Relaxed surfaces of Zn2AgGaS4 (I-4)

Miller indices refer to the conventional cell with roughly a = 5.5 Å, c = 10.9 Å. A slab's termination, or an adsorbate's site, needn't be the most stable one. Unless it was free, the lattice is the bulk crystal's, which may come from another functional.

A (110) slab (6 Ag, 6 Ga, 24 S and 12 Zn atoms), relaxed in r2SCAN+rVV10:
48
Lattice="7.6818 0 0 0 10.975 0 0 0 25.9226" pbc="T T F"
S 0.011 10.009 6.727
S 3.882 4.352 6.914
Zn 0.007 0.682 8.123
Zn 3.861 6.127 8.264
Zn 7.507 8.579 8.352
Ga 3.806 3 8.579
S 1.865 7.018 8.945
S 1.957 1.612 9.017
S 5.828 7.025 8.953
S 5.654 1.49 9.061
Ag 7.663 5.412 9.442
Ag 3.648 10.833 9.445
S 3.879 3.846 10.836
S 0.04 9.351 10.782
Ga 1.872 8.009 10.974
Zn 5.824 7.97 11.047
Ga 5.732 2.505 11.111
Zn 1.936 2.478 11.181
S 7.649 3.748 11.172
S 3.824 9.209 11.182
S 1.798 6.665 12.844
S 5.654 1.171 12.944
Ag 0.019 10.71 12.867
Zn 7.681 5.216 12.972
S 5.869 6.658 12.978
Zn 3.842 10.704 12.951
S 2.043 1.177 13.079
Ag 3.822 5.222 13.055
S 0.017 3.722 14.741
Zn 1.905 7.966 14.742
Ga 5.791 7.993 14.811
S 3.874 9.236 14.751
Ga 1.969 2.521 14.948
Zn 5.699 2.482 14.876
S 3.801 3.863 15.14
S 7.644 9.334 15.087
Ag 0.193 5.346 16.478
Ag 3.859 10.899 16.481
S 5.869 6.978 16.861
S 1.884 7.099 16.906
S 1.976 1.53 16.978
S 5.694 1.537 16.969
Ga 0.035 8.487 17.344
Zn 4.016 3.091 17.57
Zn 7.661 0.639 17.658
Zn 3.833 6.17 17.799
S 7.64 9.84 19.008
S 3.83 4.522 19.195

A (211) slab (5 Ag, 5 Ga, 20 S and 10 Zn atoms), relaxed in r2SCAN+rVV10 with the first 15 atoms held:
40
Lattice="6.6982 0 0 0.0908 10.1915 0 0 0 26.0705" pbc="T T F"
S 2.269 2.084 10.972
Ga 3.44 8.02 11.351
S 1.299 8.724 11.755
Ag 2.293 4.382 11.944
S 6.639 5.139 12.288
Zn 1.147 0.743 12.537
S 5.665 1.581 12.759
Zn 0.091 7.296 13.129
S 4.562 7.913 13.344
Ga 5.642 3.658 13.722
S 3.501 4.362 14.127
Ag 4.496 0.02 14.315
S 2.143 0.777 14.66
Zn 3.44 6.573 14.908
S 1.26 7.41 15.131
S 1.937 3.755 7.353
S 1.022 0.323 7.698
Ag 4.159 3.294 7.866
S 6.541 6.52 8.481
Zn 1.813 5.576 8.717
Zn 2.822 9.837 8.779
Ga 1.177 2.273 8.888
Ag 0.397 8.753 9.394
S 5.779 2.954 9.494
S 4.589 9.479 9.973
Zn 5.682 5.282 10.163
S 3.415 5.994 10.298
Zn 4.504 1.519 10.807
Zn 2.284 2.894 15.569
S 0.068 3.667 15.706
Ga 1.301 9.494 16.197
S 5.8 10.146 16.573
Zn 5.356 2.202 16.744
S 4.609 6.539 16.941
Ag 0.502 5.994 17.111
Zn 4.167 8.723 17.421
S 3.403 2.929 17.605
Ga 3.117 5.155 18.023
S 2.301 9.596 18.132
S 1.512 5.671 19.29

A (211) slab (8 Ag, 8 Ga, 32 S and 16 Zn atoms), relaxed in r2SCAN+rVV10 with the first 24 atoms held:
64
Lattice="6.6982 0 0 0.0908 10.1915 0 0 0 33.1859" pbc="T T F"
Zn 0.091 7.296 13.129
S 4.562 7.913 13.344
Ga 5.642 3.658 13.722
S 3.501 4.362 14.127
Ag 4.496 0.02 14.315
S 2.143 0.777 14.66
Zn 3.44 6.573 14.908
S 1.26 7.41 15.131
Zn 2.293 2.934 15.501
S 0.066 3.551 15.716
Ga 1.237 9.487 16.094
S 5.704 0 16.499
Ag 0.091 5.849 16.687
S 4.436 6.606 17.032
Zn 5.642 2.211 17.28
S 3.463 3.048 17.503
Zn 4.587 8.764 17.873
S 2.36 9.38 18.087
Ga 3.44 5.125 18.466
S 1.299 5.829 18.871
Ag 2.293 1.487 19.059
S 6.639 2.244 19.403
Zn 1.237 8.04 19.652
S 5.756 8.877 19.874
S 1.948 3.768 7.292
S 1.052 0.297 7.636
Ag 4.158 3.295 7.853
S 6.538 6.491 8.473
Zn 1.814 5.559 8.698
Ga 1.158 2.263 8.784
Zn 2.797 9.832 8.831
Ag 0.341 8.759 9.319
S 5.781 2.929 9.476
S 4.564 9.433 10.018
Zn 5.686 5.258 10.157
S 3.416 5.984 10.286
Zn 4.53 1.482 10.809
S 2.269 2.047 10.852
Ga 3.399 7.968 11.421
S 1.266 8.751 11.688
Ag 2.337 4.357 11.903
S 6.654 5.137 12.286
Zn 1.18 0.769 12.54
S 5.689 1.575 12.776
Zn 0.119 4.394 20.306
S 4.584 5.062 20.441
Ga 5.649 0.776 20.842
S 3.485 1.403 21.24
Ag 4.662 7.35 21.588
S 2.242 8.039 21.716
Zn 3.484 3.638 21.959
S 1.297 4.456 22.286
Zn 2.372 10.132 22.687
S 0.08 0.749 22.822
Ga 1.365 6.566 23.29
S 5.881 7.219 23.768
Zn 5.46 9.465 23.844
S 4.642 3.593 24.016
Ag 0.527 3.062 24.274
Zn 4.222 5.772 24.518
S 3.506 10.181 24.71
Ga 3.153 2.223 25.119
S 2.376 6.69 25.219
S 1.58 2.739 26.427
